Relaxed structures from a DFT study of [CH3][N]1[Si]2[N]([CH3])[C]12[CH3] adsorbed on Co(0001)

They can include metastable forms and reference structures, such as a clean host or a free molecule. Learned potentials proposed many of the starting structures, and made any amorphous part.

A slab (C4Co64H9N2Si, net moment 103 μB), relaxed in rev-vdW-DF2 with the first 32 atoms held:
80
Lattice="9.913 0 0 -4.9565 8.5849 0 0 0 25" pbc="T T F"
Co 0 1.431 6
Co 2.478 1.431 6
Co 4.957 1.431 6
Co 7.435 1.431 6
Co -1.239 3.577 6
Co 1.239 3.577 6
Co 3.717 3.577 6
Co 6.196 3.577 6
Co -2.478 5.723 6
Co 0 5.723 6
Co 2.478 5.723 6
Co 4.957 5.723 6
Co -3.717 7.87 6
Co -1.239 7.87 6
Co 1.239 7.87 6
Co 3.717 7.87 6
Co 1.239 0.715 8.001
Co 3.717 0.715 8.001
Co 6.196 0.715 8.001
Co 8.674 0.715 8.001
Co 0 2.862 8.001
Co 2.478 2.862 8.001
Co 4.957 2.862 8.001
Co 7.435 2.862 8.001
Co -1.239 5.008 8.001
Co 1.239 5.008 8.001
Co 3.717 5.008 8.001
Co 6.196 5.008 8.001
Co -2.478 7.154 8.001
Co 0 7.154 8.001
Co 2.478 7.154 8.001
Co 4.957 7.154 8.001
Co 0.007 1.43 10.042
Co 2.484 1.43 10.043
Co 4.961 1.427 10.031
Co 7.441 1.426 10.031
Co -1.228 3.581 10.02
Co 1.245 3.579 10.043
Co 3.718 3.582 10.021
Co 6.201 3.566 10.047
Co -2.472 5.719 10.043
Co 0.006 5.726 10.047
Co 2.482 5.726 10.048
Co 4.96 5.718 10.043
Co -3.711 7.866 10.042
Co -1.237 7.868 10.042
Co 1.245 7.871 10.048
Co 3.726 7.868 10.042
Co 1.242 0.712 11.983
Co 3.719 0.713 11.988
Co 6.198 0.734 11.987
Co 8.679 0.713 11.986
Co 0.005 2.861 11.983
Co 2.478 2.862 11.983
Co 4.896 2.859 12.003
Co 7.5 2.859 12.002
Co -1.235 5.01 11.987
Co 1.242 5.012 11.991
Co 3.718 5.01 11.988
Co 6.199 4.997 11.989
Co -2.478 7.147 11.984
Co 4.962 7.146 11.984
Co 0.002 7.163 11.988
Co 2.481 7.163 11.989
Si 6.197 2.865 13.771
H 6.178 5.926 14.726
H 1.2 8.396 14.736
N 6.217 1.799 15.298
N 6.222 3.938 15.293
C 6.255 0.405 15.659
C 6.253 5.333 15.652
H 7.209 0.127 16.138
C 6.248 2.87 16.099
H -2.718 5.61 16.154
H 5.42 0.132 16.326
H 5.401 5.609 16.297
C 6.33 2.875 17.583
H 7.387 2.903 17.898
H 5.876 1.969 18.003
H 5.833 3.761 17.998

A slab (C4Co64H9N2Si, net moment 103 μB), relaxed in rev-vdW-DF2 with the first 32 atoms held:
80
Lattice="9.913 0 0 -4.9565 8.5849 0 0 0 25" pbc="T T F"
Co 0 1.431 6
Co 2.478 1.431 6
Co 4.957 1.431 6
Co 7.435 1.431 6
Co -1.239 3.577 6
Co 1.239 3.577 6
Co 3.717 3.577 6
Co 6.196 3.577 6
Co -2.478 5.723 6
Co 0 5.723 6
Co 2.478 5.723 6
Co 4.957 5.723 6
Co -3.717 7.87 6
Co -1.239 7.87 6
Co 1.239 7.87 6
Co 3.717 7.87 6
Co 1.239 0.715 8.001
Co 3.717 0.715 8.001
Co 6.196 0.715 8.001
Co 8.674 0.715 8.001
Co 0 2.862 8.001
Co 2.478 2.862 8.001
Co 4.957 2.862 8.001
Co 7.435 2.862 8.001
Co -1.239 5.008 8.001
Co 1.239 5.008 8.001
Co 3.717 5.008 8.001
Co 6.196 5.008 8.001
Co -2.478 7.154 8.001
Co 0 7.154 8.001
Co 2.478 7.154 8.001
Co 4.957 7.154 8.001
Co 0.002 1.425 10.048
Co 2.479 1.426 10.048
Co 4.953 1.428 10.021
Co 7.441 1.429 10.031
Co -1.237 3.576 10.043
Co 1.24 3.57 10.047
Co 3.719 3.571 10.043
Co 6.199 3.572 10.043
Co -2.472 5.72 10.042
Co 0.007 5.72 10.043
Co 2.481 5.711 10.02
Co 4.961 5.718 10.042
Co -3.711 7.862 10.042
Co -1.233 7.868 10.043
Co 1.251 7.871 10.047
Co 3.725 7.866 10.03
Co 1.233 0.708 11.988
Co 3.716 0.713 11.988
Co 8.66 0.704 11.987
Co 6.169 0.769 12.005
Co -0.006 2.855 11.988
Co 2.477 2.857 11.991
Co 4.957 2.861 11.983
Co 7.438 2.862 11.988
Co -1.232 5.011 11.983
Co 1.24 5.003 11.986
Co 3.721 5.003 11.982
Co 6.2 5.007 11.983
Co 2.513 7.098 11.999
Co -2.469 7.153 11.984
Co 0.011 7.156 11.989
Co 4.961 7.151 11.986
Si 1.859 8.221 13.771
H -0.43 1.128 14.743
H -0.831 6.761 14.726
N 7.772 0.108 15.298
N 0.944 7.658 15.293
C 9.035 0.702 15.655
C -0.266 6.961 15.65
H -0.057 5.992 16.132
C 1.904 8.126 16.097
H 4.786 8.544 16.061
H -0.907 7.567 16.314
H 8.909 1.52 16.384
C 1.967 8.002 17.577
H 2.463 7.057 17.85
H 7.501 0.241 18.015
H 0.958 7.99 18.01

A slab (C4Co64H9N2Si, net moment 103 μB), relaxed in rev-vdW-DF2 with the first 32 atoms held:
80
Lattice="9.913 0 0 -4.9565 8.5849 0 0 0 25" pbc="T T F"
Co 0 1.431 6
Co 2.478 1.431 6
Co 4.957 1.431 6
Co 7.435 1.431 6
Co -1.239 3.577 6
Co 1.239 3.577 6
Co 3.717 3.577 6
Co 6.196 3.577 6
Co -2.478 5.723 6
Co 0 5.723 6
Co 2.478 5.723 6
Co 4.957 5.723 6
Co -3.717 7.87 6
Co -1.239 7.87 6
Co 1.239 7.87 6
Co 3.717 7.87 6
Co 1.239 0.715 8.001
Co 3.717 0.715 8.001
Co 6.196 0.715 8.001
Co 8.674 0.715 8.001
Co 0 2.862 8.001
Co 2.478 2.862 8.001
Co 4.957 2.862 8.001
Co 7.435 2.862 8.001
Co -1.239 5.008 8.001
Co 1.239 5.008 8.001
Co 3.717 5.008 8.001
Co 6.196 5.008 8.001
Co -2.478 7.154 8.001
Co 0 7.154 8.001
Co 2.478 7.154 8.001
Co 4.957 7.154 8.001
Co 0.002 1.429 10.042
Co 2.484 1.432 10.048
Co 4.966 1.429 10.042
Co 7.441 1.427 10.042
Co -1.233 3.576 10.043
Co 1.244 3.573 10.032
Co 3.724 3.571 10.03
Co 6.203 3.576 10.042
Co -2.472 5.725 10.043
Co 0.002 5.728 10.022
Co 2.483 5.712 10.047
Co 4.969 5.727 10.019
Co -3.711 7.872 10.047
Co -1.234 7.872 10.048
Co 1.244 7.865 10.044
Co 3.724 7.865 10.043
Co 1.242 0.724 11.988
Co 3.721 0.724 11.988
Co 6.202 0.708 11.984
Co 8.675 0.708 11.983
Co 0.002 2.859 11.988
Co 2.482 2.879 11.986
Co 4.962 2.859 11.986
Co 7.438 2.858 11.983
Co -1.238 5.008 11.983
Co 1.181 5.005 12.007
Co 3.784 5.004 11.998
Co 6.202 5.007 11.982
Co 2.482 7.143 11.989
Co -2.475 7.158 11.991
Co 0.001 7.156 11.988
Co 4.962 7.155 11.986
Si 2.488 4.988 13.772
H 2.447 1.927 14.744
H 2.541 8.044 14.726
N 2.543 3.918 15.295
N 2.559 6.057 15.295
C 2.635 2.524 15.65
C 2.598 7.452 15.653
H 3.637 2.258 16.027
C 2.617 4.987 16.096
H 3.537 7.72 16.166
H 1.741 7.737 16.288
H 1.878 2.246 16.403
C 2.781 4.984 17.573
H 3.851 4.91 17.828
H 2.27 4.121 18.02
H 2.39 5.91 18.013

A slab (C4Co64H9N2Si, net moment 102.8 μB), relaxed in rev-vdW-DF2 with the first 32 atoms held:
80
Lattice="9.913 0 0 -4.9565 8.5849 0 0 0 25" pbc="T T F"
Co 0 1.431 6
Co 2.478 1.431 6
Co 4.957 1.431 6
Co 7.435 1.431 6
Co -1.239 3.577 6
Co 1.239 3.577 6
Co 3.717 3.577 6
Co 6.196 3.577 6
Co -2.478 5.723 6
Co 0 5.723 6
Co 2.478 5.723 6
Co 4.957 5.723 6
Co -3.717 7.87 6
Co -1.239 7.87 6
Co 1.239 7.87 6
Co 3.717 7.87 6
Co 1.239 0.715 8.001
Co 3.717 0.715 8.001
Co 6.196 0.715 8.001
Co 8.674 0.715 8.001
Co 0 2.862 8.001
Co 2.478 2.862 8.001
Co 4.957 2.862 8.001
Co 7.435 2.862 8.001
Co -1.239 5.008 8.001
Co 1.239 5.008 8.001
Co 3.717 5.008 8.001
Co 6.196 5.008 8.001
Co -2.478 7.154 8.001
Co 0 7.154 8.001
Co 2.478 7.154 8.001
Co 4.957 7.154 8.001
Co -0.002 1.43 10.03
Co 2.485 1.428 10.018
Co 4.967 1.425 10.025
Co 7.436 1.428 10.039
Co -1.236 3.575 10.033
Co 1.242 3.575 10.033
Co 3.723 3.573 10.018
Co 6.206 3.588 10.04
Co 0.003 5.722 10.033
Co 2.478 5.725 10.03
Co -1.243 7.855 10.04
Co 1.242 7.87 10.039
Co 3.733 7.861 10.042
Co -2.474 5.721 10.082
Co 4.973 5.734 10.056
Co -3.718 7.85 10.056
Co 1.228 0.745 11.941
Co 3.735 0.733 11.945
Co 4.95 2.837 11.945
Co 3.686 5.002 11.941
Co 6.204 0.711 11.983
Co 8.677 0.71 11.976
Co 7.446 2.848 11.976
Co 0.008 2.856 11.975
Co 2.479 2.861 11.962
Co -1.186 4.977 12.022
Co 1.248 5.004 11.975
Co 6.143 4.971 12.042
Co -2.473 7.217 12.042
Co 0.017 7.152 11.976
Co 2.484 7.154 11.976
Co 4.958 7.154 12.121
N 5.903 5.317 14.004
Si -2.158 5.537 13.957
C 5.629 6.766 14.018
N -2.892 7.252 14.004
H 1.911 0.722 14.527
H 4.045 4.426 14.526
H 5.483 3.39 14.694
H -1.431 8.577 14.695
C 5.105 4.413 14.834
C -2.506 8.394 14.835
H 3.729 6.844 15.023
H 4.616 8.374 15.025
C 4.73 7.286 15.114
H 5.177 4.684 15.901
H -2.705 8.196 15.902
H 5.135 7.05 16.118

A slab (C4Co64H9N2Si, net moment 103 μB), relaxed in rev-vdW-DF2 with the first 32 atoms held:
80
Lattice="9.913 0 0 -4.9565 8.5849 0 0 0 25" pbc="T T F"
Co 0 1.431 6
Co 2.478 1.431 6
Co 4.957 1.431 6
Co 7.435 1.431 6
Co -1.239 3.577 6
Co 1.239 3.577 6
Co 3.717 3.577 6
Co 6.196 3.577 6
Co -2.478 5.723 6
Co 0 5.723 6
Co 2.478 5.723 6
Co 4.957 5.723 6
Co -3.717 7.87 6
Co -1.239 7.87 6
Co 1.239 7.87 6
Co 3.717 7.87 6
Co 1.239 0.715 8.001
Co 3.717 0.715 8.001
Co 6.196 0.715 8.001
Co 8.674 0.715 8.001
Co 0 2.862 8.001
Co 2.478 2.862 8.001
Co 4.957 2.862 8.001
Co 7.435 2.862 8.001
Co -1.239 5.008 8.001
Co 1.239 5.008 8.001
Co 3.717 5.008 8.001
Co 6.196 5.008 8.001
Co -2.478 7.154 8.001
Co 0 7.154 8.001
Co 2.478 7.154 8.001
Co 4.957 7.154 8.001
Co 0.002 1.429 10.042
Co 2.484 1.432 10.048
Co 4.966 1.429 10.042
Co 7.441 1.427 10.042
Co -1.233 3.576 10.043
Co 1.244 3.573 10.031
Co 3.724 3.572 10.03
Co 6.202 3.576 10.042
Co -2.472 5.725 10.043
Co 0.001 5.728 10.021
Co 2.483 5.712 10.047
Co 4.968 5.727 10.02
Co -3.711 7.872 10.047
Co -1.235 7.872 10.048
Co 1.243 7.865 10.043
Co 3.724 7.865 10.043
Co 1.241 0.724 11.988
Co 3.721 0.724 11.989
Co 6.202 0.708 11.984
Co 8.675 0.708 11.983
Co 0.002 2.859 11.988
Co 2.481 2.88 11.987
Co 4.962 2.859 11.986
Co 7.438 2.858 11.983
Co -1.239 5.008 11.983
Co 1.179 5.005 12.004
Co 3.783 5.005 12
Co 6.201 5.007 11.982
Co 2.482 7.143 11.989
Co -2.475 7.158 11.991
Co 0.001 7.157 11.988
Co 4.961 7.156 11.986
Si 2.482 5.005 13.771
H 2.439 1.95 14.737
H 2.473 8.065 14.728
N 2.511 3.939 15.297
N 2.526 6.077 15.294
C 2.589 7.473 15.649
C 2.544 2.544 15.659
H 3.499 2.263 16.134
C 2.561 5.009 16.098
H 3.558 7.741 16.102
H 1.711 2.276 16.331
H 1.775 7.756 16.338
C 2.673 5.007 17.58
H 3.734 4.943 17.873
H 2.154 4.14 18.01
H 2.26 5.93 18.006
